Relaxed structures: C2/m NbSb2(10-1) on P-6m2 WN(0001)

2 cells of NbSb2(10-1) on 10 of WN(0001), with [010] along [5-4-10]; the film is strained by +4.3% and −2.8% in the plane and +0.0% along its normal. The learned potential PET-MAD placed the film on the substrate, for up to three pairs of terminations. DFT then relaxed up to 6 Å on each side of the interface, with the rest of the substrate held and the rest of the film rigid, and the same atoms of each slab alone.

The interface (40 N, 12 Nb, 24 Sb and 40 W atoms), relaxed in r2SCAN+rVV10:
116
Lattice="-1.4224 7.3912 0 -8.5346 -4.9275 0 0 0 36" pbc="T T F"
N -8.528 -3.28 6.566
N -5.683 -3.28 6.566
N -7.106 -0.817 6.566
N -4.261 -0.816 6.566
N -1.416 -0.817 6.566
N -8.528 1.647 6.566
N -5.683 1.647 6.566
N -2.838 1.647 6.566
N -4.261 4.111 6.566
N -1.416 4.111 6.566
W -8.529 -4.923 7.696
W -7.107 -2.46 7.696
W -4.262 -2.46 7.696
W -8.529 0.004 7.696
W -5.684 0.004 7.696
W -2.839 0.004 7.696
W -7.107 2.468 7.696
W -4.262 2.468 7.696
W -1.417 2.468 7.696
W -2.839 4.932 7.696
N -8.532 -3.283 9.233
N -5.687 -3.283 9.233
N -7.11 -0.819 9.233
N -4.265 -0.819 9.233
N -1.42 -0.819 9.233
N -8.532 1.645 9.233
N -5.687 1.645 9.233
N -2.842 1.645 9.233
N -4.265 4.109 9.233
N -1.42 4.109 9.233
W -8.533 -4.925 10.604
W -7.111 -2.462 10.604
W -4.266 -2.462 10.604
W -8.533 0.002 10.604
W -5.688 0.002 10.604
W -2.844 0.002 10.604
W -7.111 2.466 10.604
W -4.266 2.466 10.604
W -1.421 2.466 10.604
W -2.844 4.93 10.604
N -8.54 -3.279 12.047
N -5.686 -3.282 12.042
N -7.108 -0.81 12.04
N -4.276 -0.813 12.04
N -5.686 1.647 12.048
N -2.847 1.643 12.038
N -8.536 1.657 12.043
N -4.279 4.112 12.041
N -1.431 4.117 12.045
N -1.419 -0.807 12.054
W -7.085 -2.456 13.463
W -4.275 -2.451 13.517
W -8.541 0.031 13.46
W -5.678 0.009 13.513
W -2.871 0.001 13.489
W -9.938 2.466 13.479
W -7.095 2.482 13.531
W -4.278 2.466 13.492
W -1.433 2.469 13.462
W -2.865 4.921 13.467
N -8.525 -3.253 14.836
N -1.416 4.123 14.82
N -5.681 -3.274 14.924
N -7.122 -0.815 14.854
N -4.289 -0.825 14.945
N -1.431 -0.817 14.86
N -2.862 1.615 14.866
N -8.526 1.659 14.886
N -5.712 1.683 14.94
N -4.294 4.102 14.912
W -7.173 -2.446 16.317
W -8.562 0.03 16.324
W -0.018 0 16.265
W -1.39 2.49 16.253
W -2.799 4.971 16.278
W -5.752 0.036 16.397
W -2.855 -0.012 16.372
W -4.287 2.467 16.395
W -4.279 -2.459 16.468
W -7.168 2.551 16.523
Sb -2.514 1.723 18.537
Sb -7.455 0.597 18.707
Sb -3.975 5.098 18.675
Sb -6.216 -2.893 18.795
Nb -4.605 -0.249 18.792
Nb -5.423 2.543 18.842
Nb -1.977 -0.247 20.517
Nb -2.648 3.543 20.59
Sb -8.658 -2.931 20.904
Sb -9.457 0.8 20.946
Sb -4.21 1.336 21.512
Sb -4.622 5.09 21.958
Sb -6.415 -0.785 22.391
Sb -7.076 2.92 22.368
Sb -0.973 -0.119 23.174
Sb -1.658 3.54 23.194
Nb -7.828 -2.891 23.733
Nb -8.533 0.823 23.715
Nb -4.843 -2.465 24.322
Nb -5.554 1.231 24.322
Sb -3.187 -0.277 24.918
Sb -3.898 3.419 24.918
Sb -6.96 -0.847 25.614
Sb -7.671 2.848 25.614
Sb -0.773 1.921 26.228
Sb -1.484 5.617 26.228
Sb -4.642 1.328 27.219
Sb -5.353 5.024 27.219
Nb -2.118 -0.167 27.555
Nb -2.829 3.529 27.555
Nb -8.426 -0.972 28.055
Nb -9.137 2.723 28.055
Sb -6.22 -2.493 28.98
Sb -6.931 1.203 28.98
Sb -1.337 1.851 29.485
Sb -2.048 5.547 29.485

The strained slab of C2/m NbSb2(10-1) alone (12 Nb and 24 Sb atoms), relaxed in r2SCAN+rVV10:
36
Lattice="-1.4224 7.3912 0 -8.5346 -4.9275 0 0 0 24" pbc="T T F"
Sb -3.453 1.375 6.57
Sb -4.164 5.071 6.57
Sb -6.445 -2.918 7.073
Sb -7.156 0.777 7.073
Nb -4.911 -0.738 7.876
Nb -5.622 2.958 7.876
Nb -1.933 -0.302 8.431
Nb -2.645 3.394 8.431
Sb -8.691 -3.038 8.834
Sb -9.402 0.657 8.834
Sb -4.057 1.298 9.756
Sb -4.768 4.993 9.756
Sb -6.348 -0.873 10.384
Sb -7.059 2.822 10.384
Sb -0.971 -0.205 11.117
Sb -1.682 3.49 11.117
Nb -7.817 -2.959 11.666
Nb -8.528 0.736 11.666
Nb -4.817 -2.558 12.311
Nb -5.528 1.138 12.311
Sb -3.161 -0.37 12.907
Sb -3.872 3.325 12.907
Sb -6.934 -0.941 13.603
Sb -7.645 2.755 13.603
Sb -0.747 1.828 14.217
Sb -1.458 5.524 14.217
Sb -4.615 1.235 15.207
Sb -5.327 4.93 15.207
Nb -2.092 -0.26 15.544
Nb -2.803 3.436 15.544
Nb -8.4 -1.066 16.043
Nb -9.111 2.63 16.043
Sb -6.194 -2.586 16.969
Sb -6.905 1.11 16.969
Sb -1.311 1.758 17.473
Sb -2.022 5.453 17.473

The interface (40 N, 12 Nb, 24 Sb and 40 W atoms), relaxed in r2SCAN+rVV10:
116
Lattice="-1.4224 7.3912 0 -8.5346 -4.9275 0 0 0 35.84" pbc="T T F"
W -8.528 -4.921 6.766
W -7.106 -2.457 6.766
W -4.261 -2.457 6.766
W -8.528 0.006 6.766
W -5.683 0.006 6.766
W -2.838 0.006 6.766
W -7.106 2.47 6.766
W -4.261 2.47 6.766
W -1.416 2.47 6.766
W -2.838 4.934 6.766
N -8.527 -3.28 8.193
N -5.682 -3.28 8.193
N -7.104 -0.817 8.193
N -4.259 -0.817 8.193
N -1.415 -0.817 8.193
N -8.527 1.647 8.193
N -5.682 1.647 8.193
N -2.837 1.647 8.193
N -4.26 4.111 8.193
N -1.415 4.111 8.193
W -8.526 -4.923 9.569
W -7.103 -2.459 9.569
W -4.259 -2.459 9.569
W -8.526 0.005 9.569
W -5.681 0.005 9.569
W -2.836 0.005 9.569
W -7.103 2.469 9.569
W -4.258 2.469 9.569
W -1.414 2.469 9.569
W -2.836 4.932 9.569
N -8.531 -3.283 11.018
N -5.686 -3.283 11.018
N -7.109 -0.82 11.018
N -4.264 -0.82 11.018
N -1.419 -0.82 11.018
N -8.531 1.644 11.018
N -5.686 1.644 11.018
N -2.841 1.644 11.018
N -4.264 4.108 11.018
N -1.419 4.108 11.018
W -8.532 -4.927 12.42
W -7.098 -2.459 12.436
W -8.524 0.003 12.43
W -2.847 0.005 12.445
W -7.088 2.47 12.445
W -1.421 2.472 12.43
W -2.843 4.926 12.439
W -4.258 -2.454 12.452
W -5.679 0.007 12.457
W -4.274 2.459 12.456
N -8.514 -3.277 13.829
N -1.42 -0.812 13.85
N -8.517 1.642 13.828
N -5.687 -3.279 13.864
N -7.1 -0.821 13.869
N -4.279 -0.815 13.905
N -2.86 1.637 13.887
N -5.69 1.658 13.907
N -4.262 4.111 13.902
N -1.406 4.101 13.854
W -9.923 2.476 15.25
W -7.101 -2.463 15.336
W -8.507 0.002 15.303
W -5.707 0.008 15.348
W -2.857 0.014 15.318
W -1.417 2.424 15.267
W -7.126 2.48 15.325
W -5.683 4.919 15.337
W -2.842 4.92 15.289
W -4.246 2.487 15.352
N -2.805 6.584 16.444
N -8.54 -3.297 16.479
N -5.678 -3.277 16.515
N -7.121 -0.816 16.511
N -8.551 1.642 16.47
N -1.408 4.071 16.47
N -4.296 -0.833 16.564
N -2.857 1.611 16.596
N -5.698 1.71 16.584
N -4.226 4.159 16.611
Sb -1.055 -0.54 18.438
Sb -1.479 3.358 18.397
Sb -5.493 2.343 18.597
Sb -4.555 -1.067 18.662
Nb -3.897 4.554 19.228
Nb -3.048 1.249 19.285
Nb -8.624 -3.395 20.054
Nb -9.393 0.396 20.142
Sb -6.934 -1.155 20.4
Sb -7.632 2.542 20.469
Sb -2.304 3.184 21.343
Sb -1.581 -0.523 21.376
Sb -4.515 0.988 21.927
Sb -5.238 4.667 21.91
Sb -7.668 -3.257 22.707
Sb -8.358 0.426 22.749
Nb -5.97 -1.106 23.216
Nb -6.68 2.599 23.243
Nb -2.998 -0.696 23.884
Nb -3.709 3 23.884
Sb -1.342 1.492 24.48
Sb -2.053 5.188 24.48
Sb -5.115 0.921 25.176
Sb -5.826 4.617 25.176
Sb -7.463 -1.237 25.79
Sb -8.174 2.458 25.79
Sb -2.085 -0.599 26.781
Sb -2.796 3.097 26.781
Nb -8.807 -3.326 27.117
Nb -9.519 0.37 27.117
Nb -5.87 -2.899 27.616
Nb -6.581 0.796 27.616
Sb -4.375 -0.724 28.542
Sb -5.086 2.972 28.542
Sb -8.027 -1.308 29.046
Sb -8.738 2.388 29.046
